Relaxed surfaces of Y3Zn4Si4 (Immm)

Miller indices refer to the conventional cell with roughly a = 4.2 Å, b = 6.8 Å, c = 13.9 Å. A slab's termination, or an adsorbate's site, needn't be the most stable one. Unless it was free, the lattice is the bulk crystal's, which may come from another functional.

A (011) slab (8 Si, 6 Y and 8 Zn atoms), relaxed in r2SCAN with the first 8 atoms held:
22
Lattice="4.1435 0 0 2.0717 7.873 0 0 0 26.3199" pbc="T T F"
Y 2.072 7.655 11.634
Zn 2.072 4.379 11.792
Si 2.072 1.945 11.943
Si 4.143 5.616 12.595
Zn 2.072 0.281 13.725
Y 4.143 2.865 13.893
Zn 2.072 5.449 14.06
Si 4.143 0.114 15.19
Zn 4.143 5.758 7.437
Zn 2.072 2.644 7.708
Y 4.143 0.113 7.869
Si 2.072 5.076 8.987
Si 2.072 0.888 9.767
Y 4.143 3.086 10.023
Zn 4.143 6.244 9.965
Si 2.072 3.838 15.906
Zn 2.072 1.371 16.028
Y 4.143 6.03 16.397
Y 4.143 2.599 17.944
Si 2.072 4.74 18.1
Zn 2.072 7.241 18.244
Si 2.072 0.571 18.375

A (013) slab (24 Si, 18 Y and 24 Zn atoms), relaxed in r2SCAN:
66
Lattice="8.2869 0 0 2.0717 12.337 0 0 0 26.9299" pbc="T T F"
Y 2.069 12.204 7.758
Y 4.151 3.769 8.158
Y 8.28 3.781 8.181
Zn 3.472 9.46 8.279
Zn 8.951 9.454 8.28
Zn 6.208 5.834 8.583
Si 2.087 1.67 8.662
Si 6.199 1.681 8.671
Zn 2.082 5.726 8.798
Si 8.322 7.131 8.941
Si 4.111 7.153 8.96
Zn 4.262 11.611 9.496
Zn 8.164 11.612 9.492
Si 2.064 3.594 10.206
Si 6.223 3.636 10.198
Zn 6.222 7.896 10.225
Zn 2.068 7.829 10.319
Si 6.215 10.583 10.381
Si 2.07 10.685 10.388
Y 4.146 1.416 10.906
Y 8.285 1.424 10.975
Y 4.149 5.415 11.474
Y 8.282 5.418 11.478
Y 4.151 9.32 11.974
Y 8.28 9.331 11.983
Zn 2.093 2.98 12.571
Zn 6.194 2.986 12.567
Si 2.07 7.248 12.732
Si 6.217 7.25 12.713
Zn 2.077 11.333 12.882
Zn 6.21 11.316 12.869
Si 6.208 0.443 13.035
Si 2.078 0.46 13.057
Si 4.15 3.674 13.895
Si 8.281 3.656 13.873
Zn 2.066 5.121 14.048
Zn 6.22 5.138 14.061
Si 2.073 9.206 14.198
Si 6.213 9.204 14.217
Zn 4.165 1.131 14.363
Zn 8.266 1.136 14.359
Y 4.15 7.123 14.947
Y 8.279 7.134 14.956
Y 4.149 11.036 15.452
Y 8.281 11.039 15.456
Y 2.074 2.693 15.955
Y 6.213 2.701 16.024
Si 2.073 5.769 16.542
Si 6.216 5.871 16.549
Zn 2.075 8.625 16.611
Si 4.135 0.481 16.732
Si 8.294 0.523 16.724
Zn 6.209 8.558 16.704
Zn 4.266 4.842 17.438
Zn 8.168 4.843 17.434
Si 4.108 9.323 17.989
Si 8.319 9.301 17.97
Zn 2.062 10.728 18.132
Si 4.16 2.436 18.259
Si 8.272 2.447 18.268
Zn 6.222 10.62 18.347
Zn 3.479 7 18.649
Y 2.079 0.335 18.749
Zn 8.959 6.994 18.651
Y 6.208 0.348 18.772
Y 2.075 4.249 19.172
